Relaxed structures from a DFT study of H at the asymmetric 82° grain boundary (-1 3 -2)/(-1 0 1) in C54 TiSi2

They can include metastable forms and reference structures, such as a clean host or a free molecule. Learned potentials proposed many of the starting structures, and made any amorphous part.

The guest in the perfect crystal (HSi96Ti48), relaxed in r2SCAN:
145
Lattice="12.6842 0 0 5.9324 12.5747 0 -0.2075 6.6507 12.6045" pbc="T T T"
Si 8.378 1.793 0.05
Si 16.558 10.179 0.05
Si 6.119 5.979 0.053
Si 12.469 3.967 0.443
Si 10.218 8.164 0.434
Si 7.969 12.359 0.447
Ti 6.125 3.258 0.582
Ti 3.875 7.45 0.582
Ti 14.311 11.643 0.58
Ti 12.471 1.242 0.976
Ti 10.219 5.432 0.975
Ti 7.971 9.628 0.973
Si 3.873 4.723 1.116
Si 14.314 8.915 1.116
Si 12.061 13.109 1.115
Si 10.219 2.707 1.507
Si 7.964 6.896 1.506
Si 5.717 11.088 1.505
Si 3.874 2.104 1.627
Si 14.309 6.294 1.625
Si 12.074 10.482 1.636
Si 7.965 4.277 2.018
Si 5.71 8.463 2.031
Si 16.152 12.658 2.018
Ti 1.624 3.568 2.157
Ti 12.058 7.759 2.154
Ti 9.81 11.954 2.159
Ti 7.969 1.55 2.551
Ti 5.716 5.738 2.552
Ti 16.152 9.932 2.551
Si 12.059 5.034 2.688
Si 9.808 9.226 2.688
Si 7.556 13.416 2.693
Si 5.716 3.013 3.083
Si 3.465 7.204 3.083
Si 13.906 11.401 3.083
Si 12.057 2.41 3.2
Si 9.808 6.603 3.199
Si 7.558 10.794 3.198
Si 3.466 4.581 3.594
Si 13.9 8.773 3.593
Si 11.65 12.965 3.593
Ti 9.807 3.877 3.73
Ti 7.558 8.068 3.73
Ti 5.307 12.259 3.731
Ti 13.899 6.047 4.126
Ti 11.65 10.24 4.128
Ti 9.398 14.43 4.129
Si 7.556 5.342 4.264
Si 5.306 9.536 4.267
Si 15.741 13.726 4.264
Si 1.213 3.32 4.657
Si 11.648 7.513 4.656
Si 9.398 11.705 4.658
Si 7.557 2.718 4.775
Si 5.307 6.909 4.776
Si 15.741 11.102 4.775
Si 11.648 4.89 5.167
Si 9.399 9.082 5.167
Si 7.146 13.276 5.173
Ti 5.304 4.183 5.309
Ti 3.056 8.376 5.305
Ti 13.488 12.567 5.306
Ti 9.397 6.356 5.7
Ti 7.149 10.547 5.7
Ti 17.584 14.738 5.704
Si 3.057 5.65 5.837
Si 13.49 9.842 5.839
Si 11.24 14.034 5.839
Si 9.395 3.632 6.23
Si 7.147 7.821 6.231
Si 4.897 12.009 6.229
Si 13.49 7.22 6.347
Si 11.236 11.409 6.351
Si 8.985 15.605 6.35
Si 7.147 5.2 6.743
Si 4.898 9.389 6.743
Si 15.325 13.583 6.738
Ti 0.805 4.493 6.877
Ti 11.238 8.683 6.881
Ti 8.985 12.875 6.882
Ti 4.898 6.666 7.276
Ti 15.331 10.857 7.276
Ti 13.08 15.049 7.276
Si 11.236 5.959 7.413
Si 8.988 10.145 7.413
Si 6.733 14.337 7.437
Si 2.648 8.134 7.806
Si 13.076 12.322 7.805
Si 10.833 16.515 7.809
Si 8.987 7.526 7.926
Si 6.736 11.715 7.923
Si 17.16 15.904 7.921
Si 2.647 5.519 8.31
Si 13.079 9.7 8.318
Si 10.833 13.886 8.312
Ti 4.469 13.17 8.447
Ti 8.987 4.8 8.456
Ti 6.737 8.989 8.457
Ti 13.077 6.98 8.845
Ti 10.828 11.163 8.852
Ti 8.587 15.366 8.872
Si 6.738 6.264 8.99
Si 4.485 10.452 8.99
Si 14.919 14.648 8.991
Si 10.828 8.437 9.382
Si 8.592 12.602 9.378
Si 6.292 16.861 9.354
Si 4.491 7.836 9.502
Si 14.91 12.023 9.499
Si 12.674 16.218 9.504
Si 10.827 5.819 9.894
Si 8.58 10.001 9.894
Si 6.24 14.119 9.919
Ti 2.235 9.302 10.032
Ti 12.669 13.488 10.033
Ti 10.415 17.681 10.037
Ti 8.581 7.277 10.428
Ti 6.33 11.466 10.428
H 7.669 15.123 10.427
Ti 16.769 15.66 10.427
Si 2.235 6.619 10.553
Si 12.668 10.762 10.567
Si 10.454 14.946 10.565
Si 6.331 8.742 10.96
Si 4.057 12.916 10.962
Si 14.516 17.125 10.958
Si 12.666 8.141 11.078
Si 10.427 12.327 11.082
Si 8.201 16.694 11.093
Si 6.333 6.121 11.471
Si 4.078 10.308 11.472
Si 14.512 14.503 11.47
Ti 10.419 9.603 11.611
Ti 8.163 13.79 11.606
Ti 5.926 17.98 11.604
Ti 4.082 7.588 12.007
Ti 14.511 11.775 12.004
Ti 12.27 15.971 12.009
Si 10.422 6.877 12.143
Si 8.17 11.059 12.144
Si 5.891 15.258 12.177
Si 1.826 9.052 12.535
Si 12.264 13.243 12.535
Si 10.05 17.429 12.556
